Relaxed structures from a DFT study of an interstitial O2 molecule in amorphous Ga2O3

They can include metastable forms and reference structures, such as a clean host or a free molecule. Learned potentials proposed many of the starting structures, and made any amorphous part.

A periodic cell (Ga72O110, net moment 2 μB), relaxed in r2SCAN:
182
Lattice="12.7443 0 0 0 12.7443 0 0 0 12.7443" pbc="T T T"
O 3.362 11.204 0.109
Ga 7.877 12.096 0.266
O 4.267 3.752 0.539
O 0.885 12.365 0.547
O 8.904 10.53 0.642
Ga 1.651 10.68 0.633
O 10.82 3.973 0.669
O 9.777 7.766 0.728
O 6.218 11.322 0.747
O 0.752 2.47 0.796
Ga 8.037 7.107 0.767
Ga 11.765 12.342 0.787
O 1.604 5.195 0.891
O 7.802 5.333 0.902
O 5.187 6.323 0.863
Ga 5.984 4.537 1.041
Ga 8.75 3.707 1.074
Ga 5.957 9.515 1.057
Ga 1.96 1.16 1.185
O 12.688 7.449 1.281
O 6.946 2.981 1.409
Ga 4.478 11.863 1.504
O 8.257 0.531 1.619
Ga 11.901 2.772 1.557
O 11.522 10.697 1.64
O 11.097 1.059 1.67
Ga 2.841 4.042 1.676
O 7.039 8.285 1.841
Ga 10.991 7.303 1.986
O 3.072 7.639 1.999
O 5.165 0.705 2.116
Ga 1.486 6.658 2.12
O 4.538 10.09 2.191
O 1.466 9.893 2.291
Ga 9.726 10.388 2.329
Ga 6.84 1.492 2.458
O 2.725 2.447 2.488
O 2.756 12.682 2.582
O 9.348 3.107 2.688
Ga 4.578 6.525 2.672
O 5.668 4.988 2.946
Ga 3.095 9.233 2.922
Ga 9.561 1.141 3.006
O 3.041 5.33 3.044
O 10.773 8.835 3.108
Ga 12.527 10.082 3.149
O 12.109 3.703 3.178
O 10.467 6.124 3.181
Ga 4.012 1.484 3.365
O 8.216 10.012 3.545
Ga 10.373 4.367 3.555
O 9.998 11.909 3.567
O 6.205 11.586 3.736
Ga 7.039 8.558 3.803
O 0.115 11.796 3.764
O 0.889 6.589 3.907
O 5.314 7.8 3.886
O 7.864 1.174 3.995
O 5.589 2.241 4.135
O 5.123 11.265 4.188
Ga 1.744 12.655 4.239
O 8.301 7.28 4.291
O 10.75 1.65 4.395
Ga 5.631 4.042 4.503
Ga 0.018 2.808 4.64
Ga 11.627 0.099 4.661
Ga 9.969 8.048 4.661
O 3.027 9.106 4.694
Ga 2.22 5.443 4.785
O 12.727 9.332 4.893
Ga 8.99 11.11 4.925
O 0.516 1.109 5.045
O 3.16 1.254 5.014
O 1.686 3.662 5.015
O 9.384 4.504 5.139
Ga 0.087 7.354 5.413
O 2.598 11.582 5.447
Ga 6.851 0.946 5.495
Ga 8.153 5.858 5.53
Ga 4.509 8.229 5.626
O 9.965 9.685 5.565
O 4.217 4.205 5.746
O 6.622 4.947 5.749
O 3.318 6.696 5.657
O 11.038 7.05 5.829
O 6.408 9.372 5.805
O 7.948 12.095 6.032
Ga 2.996 2.849 6.147
O 11.92 3.666 6.054
Ga 1.943 9.907 6.062
O 10.968 11.995 6.22
O 5.485 12.508 6.182
Ga 11.647 10.175 6.365
Ga 3.685 0.051 6.49
O 1.029 5.822 6.457
Ga 10.16 3.605 6.562
Ga 6.59 11.034 6.742
O 5.594 7.191 6.845
O 1.029 8.239 6.823
O 6.989 2.108 6.915
O 8.479 7.104 6.887
Ga 5.099 5.386 7.04
O 3.44 9.202 7.139
O 0.544 10.799 7.125
Ga 0.449 4.274 7.237
O 9.797 1.985 7.268
Ga 2.433 6.962 7.303
Ga 7.067 8.255 7.334
O 3.964 1.748 7.369
Ga 10.725 0.376 7.679
O 1.995 3.36 7.694
Ga 10.209 6.903 7.685
O 9.688 4.93 7.795
O 11.179 8.982 7.763
O 8.117 9.978 7.913
O 2.834 11.988 8.024
Ga 5.481 2.31 8.214
O 3.582 5.742 8.163
O 12.441 0.755 8.298
Ga 8.17 1.506 8.256
O 5.651 10.768 8.32
O 5.736 4.165 8.392
Ga 3.839 10.449 8.448
Ga 0.951 12.058 8.414
O 11.887 6.506 8.544
Ga 0.031 8.141 8.456
O 9.252 0.099 8.802
O 12.285 3.816 8.763
Ga 9.795 9.707 8.924
O 6.413 0.918 9.053
O 1.854 7.333 9.108
O 6.647 8.29 9.224
O 9.544 7.764 9.287
Ga 2.609 3.111 9.429
Ga 8.908 4.437 9.38
O 10.976 11.175 9.376
O 8.135 2.792 9.62
Ga 7.056 10.096 9.568
Ga 12.5 2.159 9.679
O 0.424 9.313 9.779
O 7.589 5.604 9.878
Ga 3.12 6.126 9.941
O 1.537 1.734 10.035
O 4.261 2.627 10.039
Ga 11.876 5.279 9.96
Ga 5.96 4.752 10.146
Ga 7.956 7.363 10.129
O 3.488 9.633 10.07
O 1.022 11.834 10.299
Ga 5.678 0.031 10.431
O 2.24 4.599 10.546
O 8.756 10.09 10.495
O 3.925 12.228 10.462
O 10.954 1.707 10.597
O 10.208 4.806 10.599
Ga 1.997 8.677 10.558
Ga 10.018 12.694 10.556
O 4.872 6.132 10.669
Ga 12.185 10.669 10.723
O 6.163 11.036 10.89
Ga 2.338 0.303 10.966
O 12.503 3.753 11.218
O 12.736 6.404 11.331
O 8.371 0.234 11.444
Ga 7.51 2.141 11.362
Ga 4.41 10.52 11.419
O 2.743 7.239 11.536
O 6.231 3.68 11.601
O 11.206 9.153 11.614
Ga 10.664 3.294 11.671
O 11.217 11.935 11.825
O 5.955 1.162 11.88
Ga 4.58 2.483 11.927
Ga 0.995 4.886 11.943
O 7.891 7.961 11.863
Ga 9.39 9.238 12.082
O 8.927 2.843 12.225
Ga 4.473 7.186 12.177
Ga 12.502 8.018 12.246
O 1.108 9.391 12.177
O 5.043 8.933 12.312
O 3.074 1.28 12.408

A periodic cell (Ga72O110, net moment 2 μB), relaxed in HSE06:
182
Lattice="12.7443 0 0 0 12.7443 0 0 0 12.7443" pbc="T T T"
O 3.367 11.205 0.11
Ga 7.878 12.11 0.295
O 4.291 3.761 0.534
O 0.872 12.335 0.542
Ga 1.657 10.672 0.636
O 10.79 3.931 0.683
Ga 8.062 7.089 0.732
O 9.784 7.767 0.73
O 8.912 10.539 0.65
O 0.663 2.395 0.763
O 6.232 11.302 0.752
Ga 11.757 12.322 0.79
O 1.613 5.191 0.897
O 7.801 5.325 0.871
O 5.162 6.331 0.85
Ga 5.951 9.5 1.045
Ga 8.729 3.683 1.061
Ga 5.988 4.564 1.067
Ga 1.924 1.16 1.165
O 12.679 7.441 1.284
O 6.921 2.991 1.39
Ga 4.503 11.844 1.48
O 8.189 0.555 1.648
Ga 11.849 2.711 1.567
O 11.047 1.008 1.687
Ga 2.882 4.072 1.672
O 11.52 10.682 1.655
O 7.039 8.255 1.799
Ga 10.985 7.286 1.992
O 3.055 7.647 2.029
O 5.121 0.674 2.13
Ga 1.475 6.663 2.116
O 4.531 10.078 2.171
O 1.469 9.908 2.304
Ga 9.727 10.363 2.332
O 2.676 2.473 2.439
Ga 6.759 1.54 2.489
O 2.689 12.721 2.591
O 9.298 3.092 2.687
Ga 4.58 6.559 2.662
O 5.715 5.068 2.943
Ga 3.092 9.244 2.938
Ga 9.484 1.115 3.017
O 3.084 5.336 3.048
O 10.762 8.812 3.111
O 12.07 3.647 3.18
O 10.469 6.079 3.154
Ga 12.525 10.081 3.158
Ga 3.945 1.503 3.332
Ga 10.346 4.331 3.544
O 8.205 9.955 3.545
O 9.945 11.872 3.558
Ga 7.065 8.485 3.732
O 6.153 11.505 3.776
O 0.074 11.778 3.81
O 0.905 6.582 3.908
O 5.327 7.823 3.882
O 7.771 1.157 4.015
O 5.514 2.34 3.982
O 5.062 11.259 4.192
Ga 1.704 12.659 4.23
O 8.322 7.253 4.303
O 10.624 1.609 4.416
Ga 5.626 4.086 4.474
Ga 0.096 2.869 4.631
Ga 11.588 0.123 4.652
Ga 9.976 8.049 4.676
O 3.059 9.147 4.71
Ga 2.257 5.475 4.781
O 12.712 9.311 4.888
Ga 8.967 11.059 4.913
O 0.48 1.142 4.964
O 3.157 1.284 5.016
O 1.733 3.696 5.005
O 9.407 4.491 5.15
Ga 0.101 7.362 5.413
Ga 8.172 5.836 5.545
O 2.574 11.619 5.451
Ga 6.911 0.87 5.569
Ga 4.54 8.261 5.646
O 9.972 9.679 5.572
O 4.227 4.243 5.736
O 6.64 4.927 5.743
O 3.318 6.742 5.655
O 11.053 7.048 5.826
O 6.368 9.364 5.873
Ga 3.036 2.869 6.146
O 11.958 3.645 6.062
Ga 1.981 9.929 6.087
O 7.958 12.039 6.05
O 10.996 11.996 6.229
O 5.495 12.49 6.193
Ga 11.666 10.18 6.357
Ga 3.693 0.072 6.471
O 1.041 5.825 6.46
Ga 10.194 3.589 6.558
O 5.604 7.168 6.847
O 1.047 8.245 6.82
Ga 6.583 11.008 6.779
O 7.007 2.074 6.941
O 8.489 7.094 6.89
Ga 5.115 5.378 7.043
O 0.564 10.788 7.137
Ga 0.471 4.279 7.246
O 3.464 9.247 7.151
O 4.003 1.761 7.347
O 9.824 1.986 7.291
Ga 2.436 6.956 7.299
Ga 7.07 8.238 7.342
Ga 10.735 0.362 7.687
O 2.013 3.353 7.686
Ga 10.23 6.901 7.678
O 9.72 4.925 7.788
O 11.194 8.991 7.754
O 8.115 9.972 7.927
O 2.843 12.015 8.015
Ga 5.491 2.305 8.242
O 3.586 5.738 8.154
O 12.446 0.752 8.304
Ga 8.2 1.525 8.283
O 5.741 4.159 8.392
Ga 0.041 8.155 8.449
O 5.658 10.802 8.366
Ga 0.962 12.067 8.407
Ga 3.846 10.486 8.467
O 11.901 6.519 8.553
O 9.269 0.115 8.823
O 12.318 3.827 8.775
Ga 9.797 9.709 8.914
O 6.437 0.948 9.108
O 1.875 7.344 9.098
O 6.659 8.289 9.226
O 9.56 7.771 9.269
Ga 2.602 3.116 9.432
Ga 8.931 4.45 9.371
O 10.972 11.169 9.367
O 8.159 2.814 9.619
Ga 7.059 10.092 9.585
Ga 12.498 2.162 9.675
O 0.417 9.294 9.804
O 7.61 5.615 9.86
Ga 3.129 6.125 9.927
O 1.528 1.743 10.032
O 4.243 2.608 10.031
Ga 11.89 5.291 9.969
Ga 5.985 4.765 10.13
Ga 7.981 7.37 10.114
O 3.475 9.651 10.073
O 1.026 11.836 10.287
Ga 5.678 0.026 10.447
O 2.246 4.607 10.543
O 8.759 10.078 10.493
O 3.925 12.23 10.462
O 10.965 1.723 10.606
O 10.22 4.817 10.595
O 4.884 6.131 10.648
Ga 2.003 8.672 10.559
Ga 10.018 12.718 10.578
Ga 12.178 10.677 10.706
O 6.158 11.034 10.903
Ga 2.339 0.313 10.953
O 12.501 3.789 11.227
Ga 7.497 2.147 11.349
O 0.005 6.424 11.336
Ga 4.406 10.518 11.417
O 8.376 0.236 11.47
O 2.762 7.232 11.517
O 6.224 3.662 11.552
O 11.216 9.172 11.634
Ga 10.663 3.308 11.673
O 7.923 7.954 11.846
O 11.221 11.941 11.817
O 5.947 1.161 11.888
Ga 4.584 2.487 11.917
Ga 1.004 4.909 11.942
Ga 4.488 7.184 12.147
Ga 9.399 9.252 12.084
O 8.917 2.848 12.203
O 1.14 9.363 12.195
Ga 12.509 8.032 12.252
O 5.047 8.929 12.298
O 3.054 1.291 12.397

A periodic cell (Ga72O110, charge -1, net moment 1 μB), relaxed in r2SCAN:
182
Lattice="12.7443 0 0 0 12.7443 0 0 0 12.7443" pbc="T T T"
O 3.458 11.181 0.247
Ga 7.902 12.076 0.26
O 4.264 3.763 0.546
O 0.91 12.358 0.521
O 10.849 3.992 0.635
O 8.934 10.511 0.636
O 9.811 7.742 0.71
Ga 1.716 10.695 0.669
O 0.735 2.456 0.806
Ga 8.067 7.093 0.771
O 6.267 11.292 0.783
Ga 11.791 12.345 0.79
O 1.608 5.184 0.901
O 7.838 5.329 0.91
O 5.219 6.315 0.856
Ga 6.011 4.513 0.989
Ga 8.781 3.711 1.06
Ga 5.988 9.479 1.061
Ga 1.966 1.167 1.212
O 12.717 7.462 1.297
O 7.005 2.994 1.418
O 8.269 0.517 1.605
Ga 11.889 2.786 1.568
O 11.105 1.058 1.671
Ga 2.851 4.03 1.698
O 11.541 10.703 1.651
Ga 4.623 11.836 1.692
O 5.105 0.907 1.828
O 7.082 8.261 1.845
Ga 11.016 7.325 1.988
O 3.093 7.63 2.002
Ga 1.512 6.648 2.137
O 1.514 9.902 2.324
O 4.675 9.999 2.303
Ga 9.733 10.4 2.335
Ga 6.826 1.472 2.412
O 2.719 2.454 2.529
O 2.691 12.715 2.604
O 9.438 3.137 2.656
Ga 4.598 6.489 2.666
O 5.644 4.923 2.922
Ga 3.152 9.219 2.94
Ga 9.567 1.171 2.999
O 3.026 5.335 3.056
O 10.771 8.849 3.107
O 12.129 3.731 3.181
O 10.498 6.171 3.218
Ga 12.554 10.086 3.154
Ga 4.015 1.397 3.347
O 8.192 10.032 3.53
Ga 10.398 4.405 3.569
O 9.993 11.915 3.586
O 4.907 12.123 3.732
Ga 7.021 8.579 3.799
O 0.104 11.801 3.772
O 0.894 6.592 3.921
O 5.338 7.727 3.898
O 6.226 12.123 3.86
O 7.921 1.325 3.96
O 5.571 2.169 4.134
O 8.29 7.29 4.29
Ga 1.722 12.676 4.264
O 10.79 1.665 4.384
Ga 5.626 3.977 4.481
Ga 12.715 2.783 4.647
Ga 9.975 8.018 4.647
Ga 11.605 0.081 4.668
O 3.051 9.085 4.716
Ga 2.211 5.432 4.802
O 12.734 9.327 4.897
Ga 8.969 11.08 4.921
O 3.125 1.255 5.04
O 0.489 1.097 5.102
O 1.64 3.664 5.05
O 9.375 4.522 5.132
Ga 6.793 0.815 5.348
Ga 0.084 7.338 5.432
Ga 8.12 5.862 5.514
O 2.559 11.561 5.452
Ga 4.531 8.203 5.616
O 9.962 9.662 5.557
O 4.214 4.156 5.737
O 6.6 4.931 5.713
O 3.335 6.666 5.673
O 11.036 7.046 5.847
O 6.37 9.354 5.779
O 11.895 3.694 6.046
O 7.923 12.056 6.022
Ga 1.93 9.888 6.064
Ga 2.964 2.826 6.15
O 10.95 11.981 6.228
O 5.432 12.462 6.271
Ga 11.631 10.16 6.371
Ga 3.65 0.025 6.487
O 1.032 5.838 6.472
Ga 10.139 3.611 6.56
Ga 6.529 11.013 6.714
O 7.004 2.018 6.799
O 5.604 7.174 6.85
O 1.013 8.24 6.836
O 8.465 7.089 6.885
Ga 5.08 5.369 7.016
O 0.523 10.783 7.139
Ga 0.45 4.275 7.221
O 3.41 9.151 7.173
O 9.795 1.982 7.256
Ga 2.457 7 7.317
Ga 7.065 8.246 7.35
O 3.915 1.731 7.413
Ga 10.725 0.377 7.674
O 1.998 3.381 7.706
Ga 10.192 6.883 7.695
O 9.666 4.921 7.803
O 11.165 8.976 7.783
O 8.104 9.936 7.917
Ga 5.539 2.274 8.016
O 2.822 11.951 8.037
Ga 8.154 1.47 8.205
O 3.589 5.753 8.171
O 12.443 0.747 8.287
O 5.742 4.113 8.328
O 5.641 10.694 8.325
Ga 0.945 12.044 8.416
Ga 0.027 8.142 8.477
Ga 3.827 10.414 8.465
O 11.879 6.508 8.559
O 12.269 3.812 8.742
O 9.249 0.088 8.785
Ga 9.775 9.684 8.935
O 6.38 0.907 8.987
O 1.861 7.355 9.122
O 6.63 8.261 9.244
O 9.513 7.728 9.296
Ga 2.635 3.143 9.438
Ga 8.868 4.416 9.381
O 10.958 11.163 9.398
O 8.117 2.754 9.595
Ga 7.035 10.067 9.582
Ga 12.514 2.163 9.652
O 0.427 9.316 9.8
O 7.515 5.545 9.865
O 1.557 1.746 9.999
Ga 11.87 5.268 9.959
Ga 3.111 6.13 9.951
O 4.289 2.831 10.139
Ga 5.864 4.621 10.135
Ga 7.92 7.294 10.132
O 3.491 9.665 10.122
O 1 11.849 10.303
Ga 5.657 0.044 10.386
O 2.173 4.636 10.52
O 8.742 10.072 10.502
O 3.901 12.253 10.509
Ga 10.022 12.686 10.546
O 10.972 1.695 10.574
O 10.192 4.786 10.582
Ga 2.009 8.691 10.584
O 4.858 6.076 10.675
Ga 12.182 10.673 10.739
O 6.155 11.06 10.884
Ga 2.3 0.322 10.98
O 12.504 3.753 11.199
O 8.381 0.22 11.435
Ga 7.519 2.144 11.364
O 12.718 6.407 11.351
O 2.76 7.248 11.548
Ga 4.42 10.556 11.483
O 11.22 9.153 11.622
Ga 10.677 3.278 11.653
O 6.283 3.699 11.67
O 5.96 1.17 11.823
O 11.22 11.942 11.835
O 7.908 7.927 11.859
Ga 4.564 2.45 11.991
Ga 0.98 4.89 11.957
Ga 9.399 9.213 12.075
O 8.957 2.812 12.222
Ga 4.501 7.172 12.167
O 1.132 9.41 12.203
Ga 12.525 8.03 12.26
O 5.077 8.923 12.304
O 3.025 1.312 12.401

A periodic cell (Ga72O110, charge -1, net moment 1 μB), relaxed in HSE06:
182
Lattice="12.7443 0 0 0 12.7443 0 0 0 12.7443" pbc="T T T"
O 3.471 11.174 0.256
Ga 7.914 12.075 0.263
O 4.277 3.765 0.522
O 0.912 12.339 0.53
O 10.828 3.943 0.643
O 8.947 10.51 0.644
O 9.815 7.73 0.709
Ga 1.728 10.689 0.672
O 0.717 2.427 0.82
Ga 8.083 7.073 0.753
O 6.285 11.275 0.784
Ga 11.797 12.331 0.797
O 1.621 5.185 0.893
O 7.817 5.316 0.897
O 5.19 6.311 0.865
Ga 8.757 3.688 1.041
Ga 5.995 4.521 1.028
Ga 5.992 9.467 1.053
Ga 1.97 1.167 1.204
O 12.71 7.45 1.301
O 6.977 2.991 1.405
O 8.254 0.527 1.601
Ga 11.874 2.746 1.572
O 11.092 1.029 1.684
Ga 2.874 4.041 1.685
O 11.545 10.695 1.67
Ga 4.645 11.818 1.687
O 5.101 0.879 1.85
O 7.085 8.237 1.821
Ga 11.011 7.315 1.996
O 3.08 7.636 2.036
Ga 1.507 6.644 2.138
O 1.523 9.912 2.334
O 4.68 9.985 2.289
Ga 9.738 10.386 2.343
Ga 6.808 1.473 2.405
O 2.739 2.466 2.501
O 9.392 3.125 2.647
O 2.665 12.739 2.617
Ga 4.584 6.499 2.673
O 5.632 4.932 2.935
Ga 9.53 1.161 3.006
Ga 3.157 9.229 2.956
O 3.024 5.34 3.05
O 10.753 8.833 3.109
O 12.098 3.699 3.18
O 10.485 6.135 3.187
Ga 12.565 10.095 3.162
Ga 3.997 1.394 3.347
Ga 10.371 4.38 3.547
O 8.183 10 3.531
O 9.963 11.895 3.58
O 4.877 12.095 3.743
Ga 7.035 8.537 3.758
O 0.087 11.799 3.795
O 0.892 6.595 3.923
O 5.346 7.73 3.897
O 6.168 12.072 3.877
O 7.872 1.295 3.954
O 5.544 2.177 4.137
O 8.3 7.282 4.304
Ga 1.702 12.688 4.262
O 10.721 1.651 4.389
Ga 5.626 3.978 4.491
Ga 0.013 2.827 4.644
Ga 11.583 0.101 4.653
Ga 9.968 8.044 4.664
O 3.087 9.132 4.733
Ga 2.218 5.458 4.801
O 12.716 9.322 4.893
Ga 8.94 11.07 4.91
O 0.464 1.126 5.047
O 3.108 1.272 5.042
O 1.664 3.691 5.047
O 9.387 4.518 5.13
Ga 6.772 0.815 5.365
Ga 0.087 7.354 5.431
Ga 8.133 5.853 5.524
O 2.528 11.591 5.469
Ga 4.549 8.218 5.625
O 9.959 9.681 5.561
O 4.217 4.186 5.739
O 6.616 4.917 5.717
O 3.32 6.704 5.663
O 11.038 7.061 5.841
O 6.35 9.349 5.82
O 7.9 12.041 6.015
Ga 2.985 2.844 6.149
O 11.919 3.682 6.058
Ga 1.955 9.907 6.09
O 10.973 11.996 6.226
O 5.417 12.457 6.27
Ga 11.639 10.176 6.365
Ga 3.641 0.041 6.483
Ga 10.158 3.611 6.545
O 1.033 5.848 6.476
Ga 6.51 11.011 6.722
O 6.976 2 6.827
O 5.609 7.161 6.844
O 1.018 8.25 6.833
O 8.47 7.086 6.887
Ga 5.091 5.367 7.024
O 9.795 1.994 7.249
Ga 0.464 4.286 7.229
O 3.413 9.175 7.191
O 0.53 10.777 7.154
Ga 2.456 7.01 7.313
Ga 7.067 8.245 7.347
O 3.93 1.741 7.391
Ga 10.726 0.397 7.656
O 2.006 3.383 7.702
Ga 10.206 6.886 7.687
O 9.692 4.924 7.791
O 11.175 8.997 7.776
O 8.104 9.94 7.927
O 2.821 11.965 8.039
Ga 5.52 2.269 8.086
Ga 8.157 1.476 8.2
O 3.594 5.769 8.16
O 12.437 0.748 8.29
O 5.641 10.712 8.342
O 5.727 4.12 8.351
Ga 0.944 12.051 8.418
Ga 0.028 8.16 8.472
Ga 3.828 10.436 8.483
O 11.886 6.524 8.565
O 9.269 0.112 8.784
O 12.296 3.827 8.754
Ga 9.772 9.691 8.929
O 6.397 0.914 9.028
O 1.871 7.361 9.117
O 6.645 8.26 9.236
O 9.535 7.741 9.28
Ga 2.624 3.127 9.436
Ga 8.9 4.417 9.366
O 10.942 11.159 9.418
Ga 12.506 2.168 9.647
O 8.13 2.768 9.572
Ga 7.036 10.066 9.583
O 7.565 5.567 9.848
O 0.418 9.3 9.825
Ga 3.125 6.131 9.937
O 1.535 1.746 10.002
Ga 11.883 5.282 9.966
O 4.259 2.704 10.092
Ga 5.93 4.681 10.123
Ga 7.952 7.319 10.12
O 3.483 9.67 10.128
O 1.001 11.848 10.298
Ga 5.65 0.035 10.404
O 2.211 4.628 10.523
O 8.737 10.045 10.504
O 3.899 12.239 10.515
Ga 10.032 12.693 10.548
O 10.978 1.707 10.58
O 10.209 4.788 10.574
Ga 2.012 8.682 10.584
O 4.875 6.089 10.663
Ga 12.177 10.676 10.739
O 6.148 11.05 10.886
Ga 2.306 0.328 10.968
O 12.509 3.781 11.208
Ga 7.511 2.14 11.328
O 12.738 6.422 11.35
O 8.396 0.212 11.439
O 2.776 7.237 11.532
Ga 4.419 10.546 11.486
O 6.262 3.674 11.603
O 11.23 9.164 11.65
Ga 10.678 3.285 11.651
O 5.967 1.164 11.83
O 11.234 11.951 11.837
Ga 1.001 4.907 11.945
O 7.932 7.912 11.853
Ga 4.575 2.454 11.954
Ga 9.407 9.213 12.083
O 8.936 2.831 12.187
Ga 4.508 7.166 12.16
O 1.16 9.387 12.219
Ga 12.535 8.037 12.27
O 5.082 8.913 12.303
O 3.022 1.314 12.391

A periodic cell (Ga72O110, charge -2), relaxed in r2SCAN:
182
Lattice="12.7443 0 0 0 12.7443 0 0 0 12.7443" pbc="T T T"
O 3.384 11.109 0.225
O 10.491 8.117 0.314
Ga 7.789 12.084 0.297
O 4.107 3.802 0.417
O 7.334 5.207 0.359
O 0.906 12.424 0.448
O 8.89 10.563 0.573
Ga 1.605 10.69 0.609
O 10.941 4.094 0.736
Ga 7.683 6.951 0.692
Ga 11.779 12.378 0.678
O 6.145 11.303 0.753
O 1.585 5.298 0.886
O 5.055 6.358 0.934
Ga 5.755 4.487 1.065
Ga 2.049 1.125 1.238
O 0.964 2.632 1.17
Ga 8.542 3.796 1.195
Ga 5.905 9.52 1.169
O 12.729 7.547 1.362
O 6.811 2.945 1.498
O 11.521 10.765 1.545
O 8.284 0.488 1.63
O 11.2 1.102 1.601
Ga 11.929 2.855 1.617
Ga 2.618 3.925 1.631
O 9.234 6.471 1.623
Ga 4.435 11.803 1.673
O 7.009 8.266 1.847
Ga 10.941 7.325 1.936
O 3.04 7.654 2.088
Ga 1.429 6.698 2.157
O 1.455 9.928 2.284
Ga 9.664 10.447 2.277
O 3.075 2.353 2.415
O 8.854 5.318 2.413
O 5.304 0.453 2.466
Ga 6.912 1.427 2.519
O 4.619 10.112 2.47
O 2.722 12.583 2.547
O 9.42 2.989 2.643
Ga 4.477 6.487 2.735
Ga 9.631 1.144 2.992
O 5.617 4.962 2.957
O 2.995 5.215 3.031
O 10.606 8.932 2.974
Ga 3.058 9.257 2.978
Ga 12.447 10.018 3.069
O 12.04 3.771 3.247
Ga 4.158 1.448 3.508
Ga 10.308 4.574 3.473
O 10.976 6.399 3.533
O 8.034 10.136 3.492
O 9.994 11.898 3.548
Ga 7.024 8.565 3.838
O 0.09 11.685 3.807
O 5.317 7.71 3.934
O 7.934 1.109 4.038
O 0.992 6.552 3.973
Ga 1.725 12.579 4.214
O 5.68 2.233 4.275
O 8.304 7.304 4.342
O 10.846 1.597 4.389
Ga 5.603 4.041 4.524
Ga 10.069 7.925 4.57
Ga 11.636 0.01 4.718
Ga 12.617 2.72 4.652
O 2.972 8.986 4.734
Ga 2.229 5.342 4.785
O 12.559 9.173 4.787
Ga 8.952 11.071 4.894
O 0.527 1.035 5.046
O 3.118 1.195 4.996
O 1.612 3.576 5.038
O 9.364 4.503 5.124
Ga 0.02 7.254 5.379
O 2.652 11.491 5.358
Ga 6.851 0.911 5.496
Ga 8.125 5.854 5.532
O 9.905 9.6 5.484
Ga 4.505 8.168 5.647
O 4.161 4.141 5.749
O 3.353 6.592 5.705
O 6.567 4.969 5.763
O 6.358 9.303 5.767
O 5.438 12.359 5.834
O 11.004 7.021 5.965
O 11.866 3.562 6.117
Ga 1.975 9.86 6.088
O 7.929 12.04 6.057
Ga 2.942 2.772 6.154
O 10.883 11.913 6.213
Ga 11.588 10.085 6.28
Ga 3.709 12.709 6.409
Ga 10.087 3.511 6.548
O 1.002 5.755 6.482
Ga 6.51 10.978 6.61
O 1.009 8.202 6.769
O 5.555 7.187 6.939
O 0.521 10.82 6.939
O 6.929 2.022 6.962
Ga 5.031 5.375 7.035
O 8.41 7.005 6.964
Ga 0.413 4.207 7.236
O 3.444 9.195 7.168
O 3.995 1.649 7.287
O 9.76 1.87 7.278
Ga 2.368 6.897 7.295
Ga 7.067 8.222 7.378
O 1.958 3.277 7.713
Ga 10.184 6.858 7.7
O 11.17 8.963 7.737
Ga 10.683 0.116 7.819
O 9.686 4.854 7.804
O 8.099 9.91 7.87
O 2.822 11.942 7.963
O 3.529 5.695 8.184
O 12.415 0.76 8.251
Ga 8.149 1.517 8.294
Ga 5.39 2.284 8.283
O 5.635 10.813 8.254
Ga 0.929 12.025 8.293
O 5.666 4.144 8.405
Ga 0.024 8.163 8.434
Ga 3.831 10.427 8.492
O 11.88 6.527 8.574
O 12.284 3.838 8.809
Ga 9.82 9.69 8.908
O 9.195 0.133 8.982
O 11.052 11.238 9.009
O 6.369 0.948 9.146
O 1.842 7.345 9.105
O 9.516 7.756 9.274
O 6.63 8.318 9.289
Ga 8.901 4.441 9.401
Ga 2.487 3.181 9.488
O 0.582 9.506 9.532
Ga 7.049 10.144 9.512
Ga 12.416 2.146 9.602
O 8.169 2.79 9.672
O 7.565 5.628 9.844
Ga 3.123 6.187 9.94
O 4.104 2.498 9.983
Ga 11.865 5.346 10.004
O 1.411 1.828 10.144
Ga 5.943 4.809 10.129
O 3.488 9.614 10.123
Ga 7.958 7.381 10.165
O 0.985 11.931 10.195
O 8.74 10.155 10.424
Ga 5.616 0.052 10.508
Ga 12.174 10.799 10.476
O 3.863 12.209 10.501
O 2.226 4.688 10.568
O 10.168 4.911 10.622
Ga 1.908 8.713 10.573
Ga 9.918 0.254 10.711
O 10.927 1.885 10.675
O 4.856 6.177 10.706
Ga 2.28 0.355 10.931
O 6.131 11.041 10.869
O 11.193 9.333 11.081
O 12.497 3.972 11.293
O 12.698 6.63 11.294
Ga 7.464 2.203 11.438
O 6.096 3.555 11.423
O 8.278 0.351 11.547
O 2.688 7.278 11.549
Ga 4.406 10.508 11.479
O 11.187 12.045 11.683
Ga 10.646 3.485 11.779
Ga 4.499 2.475 11.875
Ga 0.977 5.177 11.934
O 8.041 7.944 11.918
O 5.875 1.145 11.982
Ga 9.481 9.32 11.981
O 0.963 9.473 12.123
Ga 4.386 7.204 12.236
O 8.89 2.961 12.322
Ga 12.204 8.179 12.282
O 3.025 1.276 12.391
O 5.029 8.928 12.397
